Relaxed point defects in TeAl2O6 (P42/mnm)

Each is one defect in a periodic cell, named by the atoms that it adds and removes. Nearby atoms may have rearranged, and its site needn't be the most stable one. Unless it was free, the lattice is the bulk crystal's, which may come from another functional.

Sb in place of one Te atom (Al20O60SbTe9, charge +1), loosely relaxed in r2SCAN+rVV10:
90
Lattice="4.444 0 8.7164 4.444 -8.888 0 8.888 4.444 0" pbc="T T T"
O 3.085 -5.818 0.011
Te 4.464 -4.475 0.013
Te 8.876 -4.455 0.005
O 5.811 -3.106 0.012
O 10.25 -3.099 0.029
O 3.115 -1.401 0.002
O 7.533 -1.375 0.011
O 5.768 1.329 -0.001
Sb 13.049 -4.468 0.107
Al 2.175 -2.187 1.442
Al 6.656 -2.217 1.449
O 3.513 0.859 1.433
Al 6.62 2.163 1.434
O 5.332 -5.405 1.453
O 9.726 -5.341 1.466
O 3.578 -3.6 1.46
O 7.989 -3.601 1.465
Al 11.085 -2.17 1.473
O 5.307 -0.868 1.465
O 9.766 -0.839 1.46
O 8.002 0.862 1.471
O 9.726 3.602 1.492
Al 6.817 -6.558 1.574
O 12.438 -3.458 1.586
O 5.824 -7.496 2.898
O 11.977 -5.788 2.856
Al 4.433 -4.44 2.936
Al 8.902 -4.399 2.944
Al 13.363 -4.421 2.939
O 5.787 -3.095 2.904
O 10.211 -3.059 2.908
O 7.538 -1.353 2.898
O 3.102 -1.344 2.885
O 11.968 -1.311 2.93
Al 4.432 -0.006 2.914
Al 8.894 0.006 2.924
O 5.764 1.349 2.881
O 10.246 1.359 2.902
O 7.583 -5.746 2.975
O 7.994 -8.017 4.34
O 9.774 -5.276 4.349
O 8.022 0.862 4.342
Te 6.677 2.239 4.313
Te 6.651 -6.643 4.397
O 5.316 -5.266 4.382
O 8.012 -3.576 4.391
O 12.479 -3.578 4.362
Te 6.66 -2.205 4.37
Te 11.111 -2.22 4.376
O 9.751 -0.86 4.362
O 5.298 -0.837 4.373
O 12.489 0.879 4.373
Te 11.133 2.237 4.358
O 9.781 3.611 4.37
O 5.783 1.391 5.748
O 7.547 -5.797 5.843
O 12.006 -5.783 5.778
Al 8.913 -4.469 5.798
Al 13.333 -4.436 5.796
O 10.249 -3.112 5.837
O 14.646 -3.068 5.838
O 7.562 -1.35 5.831
O 11.991 -1.355 5.836
Al 8.912 -0.006 5.776
Al 13.321 0.016 5.815
Al 4.402 0.101 5.769
O 10.245 1.354 5.797
O 5.765 -3.014 5.882
O 12.018 3.099 5.855
O 7.939 -8.024 7.224
Al 11.179 -6.679 7.167
O 9.77 -0.895 7.247
O 8.093 0.888 7.201
O 9.769 -5.4 7.282
O 14.175 -5.334 7.256
O 8.054 -3.618 7.252
O 12.442 -3.595 7.267
Al 6.79 -2.282 7.286
Al 11.112 -2.227 7.289
Al 15.535 -2.215 7.297
O 14.212 -0.854 7.265
O 5.535 -0.55 7.327
O 12.427 0.856 7.253
Al 11.058 2.18 7.259
O 5.905 0.731 8.157
O 11.914 -5.893 8.711
Te 8.885 -0.023 8.697
Te 13.317 0.012 8.715
O 14.661 1.423 8.686
O 11.873 2.964 8.702

Sb in place of one Te atom (Al40O120SbTe19, charge -1), loosely relaxed in r2SCAN+rVV10:
180
Lattice="4.444 8.888 -8.7164 4.444 8.888 8.7164 8.888 -4.444 -8.7164" pbc="T T T"
O 12.443 5.333 -15.92
O 11.976 3.088 -14.532
Te 11.106 2.221 -13.077
O 12.473 5.303 -13.071
Te 11.113 6.664 -13.073
O 14.195 8.032 -13.073
O 10.233 1.353 -11.612
O 11.98 3.097 -11.61
Al 8.883 4.449 -11.635
O 10.236 5.792 -11.609
O 11.985 7.538 -11.608
Al 13.334 8.887 -11.634
O 9.765 -0.858 -10.186
Al 11.104 2.226 -10.157
O 9.754 3.577 -10.178
O 8.006 5.325 -10.182
O 12.459 5.317 -10.179
Al 6.639 6.692 -10.162
Al 11.107 6.666 -10.157
O 9.764 8.016 -10.179
O 14.203 8.007 -10.181
O 12.453 9.754 -10.181
Al 15.56 11.116 -10.142
Te 8.887 -0.002 -8.716
O 10.248 1.368 -8.717
O 7.522 3.085 -8.717
O 11.967 3.085 -8.717
Te 8.876 4.454 -8.716
O 5.806 5.8 -8.717
O 10.249 5.807 -8.716
O 7.53 7.524 -8.717
O 11.97 7.519 -8.717
Te 8.883 8.887 -8.716
Te 13.329 8.881 -8.717
O 14.678 10.234 -8.717
O 10.249 10.251 -8.716
O 16.379 11.934 -8.717
O 8.014 0.878 -7.253
Al 6.666 2.222 -7.278
Al 11.104 2.226 -7.276
O 5.318 3.566 -7.253
O 9.754 3.578 -7.255
O 8.006 5.325 -7.251
O 12.459 5.317 -7.253
Al 6.639 6.692 -7.271
Al 11.107 6.666 -7.276
O 9.764 8.016 -7.254
O 14.203 8.007 -7.252
O 12.453 9.754 -7.252
Al 11.11 11.11 -7.279
Al 15.56 11.116 -7.292
O 9.766 -0.858 -7.247
O 5.333 8 -7.203
O 8.027 9.764 -7.247
O 14.193 12.456 -7.247
O 7.532 -1.334 -5.811
Al 8.887 0.002 -5.797
O 5.795 1.349 -5.822
O 10.233 1.353 -5.822
O 7.537 3.095 -5.822
O 11.979 3.097 -5.823
Al 4.445 4.442 -5.797
Al 8.883 4.449 -5.798
O 5.8 5.778 -5.811
O 10.236 5.792 -5.824
O 7.554 7.53 -5.811
O 11.984 7.538 -5.824
Al 4.445 8.888 -5.822
Al 8.891 8.885 -5.797
Al 13.334 8.887 -5.799
O 5.8 10.244 -5.815
O 10.239 10.237 -5.822
O 14.678 10.236 -5.827
O 7.541 11.984 -5.826
O 11.981 11.983 -5.822
Al 13.329 13.335 -5.797
O 14.666 14.69 -5.811
O 5.309 -0.857 -4.357
O 3.59 0.86 -4.36
O 8.03 0.863 -4.356
Te 6.666 2.222 -4.358
Te 11.106 2.221 -4.356
O 5.302 3.581 -4.356
O 9.742 3.584 -4.36
O 3.581 5.3 -4.357
O 8.023 5.301 -4.357
O 12.473 5.303 -4.361
Te 6.663 6.668 -4.356
Te 11.113 6.664 -4.36
O 5.303 8.029 -4.355
O 9.753 8.031 -4.36
O 14.195 8.032 -4.36
O 8.034 9.748 -4.357
O 12.474 9.751 -4.36
Te 6.67 11.111 -4.36
Te 11.11 11.11 -4.359
O 9.746 12.469 -4.361
O 14.186 12.472 -4.357
O 12.467 14.189 -4.36
O 3.11 -1.358 -2.906
Al 4.447 -0.003 -2.919
O 5.795 1.349 -2.895
O 10.234 1.348 -2.89
O 3.097 3.096 -2.89
O 7.537 3.095 -2.895
O 11.976 3.088 -2.901
Al 4.442 4.445 -2.918
Al 8.885 4.447 -2.92
O 5.791 5.794 -2.892
O 10.222 5.802 -2.906
O 7.54 7.54 -2.892
O 11.976 7.554 -2.906
Al 4.444 8.888 -2.923
Al 8.893 8.883 -2.919
Al 13.331 8.89 -2.92
O 5.796 10.235 -2.894
O 10.239 10.236 -2.895
O 7.543 11.979 -2.895
O 11.981 11.983 -2.895
Al 8.889 13.33 -2.92
O 10.244 14.666 -2.906
O 3.583 0.876 -1.47
O 5.322 3.578 -1.465
O 9.749 3.568 -1.47
O 3.573 5.325 -1.464
O 8.012 5.316 -1.463
O 12.443 5.333 -1.513
O 5.317 8.015 -1.463
O 9.769 8.007 -1.465
O 8.021 9.754 -1.462
O 12.458 9.766 -1.464
O 9.762 12.454 -1.464
O 8.01 14.19 -1.469
Al 2.215 2.217 -1.425
Al 6.666 2.222 -1.437
Al 11.137 6.64 -1.446
Al 6.669 6.666 -1.44
Al 6.671 11.106 -1.44
Al 11.11 11.11 -1.438
Sb -0.001 0 0
O 1.396 1.398 0
O 3.098 3.098 0
O 7.526 3.081 0
Te 8.892 4.445 0
Te 4.447 4.451 0
O 5.806 5.813 0
O 10.245 5.808 0
O 7.527 7.525 0
O 11.969 7.532 0
Te 4.444 8.888 0
Te 8.899 8.878 0
O 5.809 10.247 0
O 10.253 10.247 0
O 7.528 11.964 0
Te 8.889 13.333 0
Al 2.216 2.216 1.425
Al 11.137 6.64 1.446
Al 6.669 6.666 1.441
Al 6.671 11.106 1.44
O 5.322 3.578 1.465
O 3.573 5.325 1.464
O 8.012 5.316 1.462
O 5.317 8.015 1.463
O 9.769 8.007 1.465
O 8.021 9.755 1.462
O 8.01 14.19 1.469
Al 4.442 4.445 2.918
O 5.791 5.794 2.892
O 7.54 7.54 2.892
Al 4.444 8.888 2.923
Al 8.893 8.883 2.919
O 5.796 10.235 2.894
O 7.543 11.979 2.895
O 3.581 5.3 4.357
Te 6.663 6.668 4.356
O 5.303 8.029 4.355
Te 6.67 11.111 4.36
Al 4.444 8.889 5.822
O 5.799 10.244 5.815
O 5.333 8 7.203
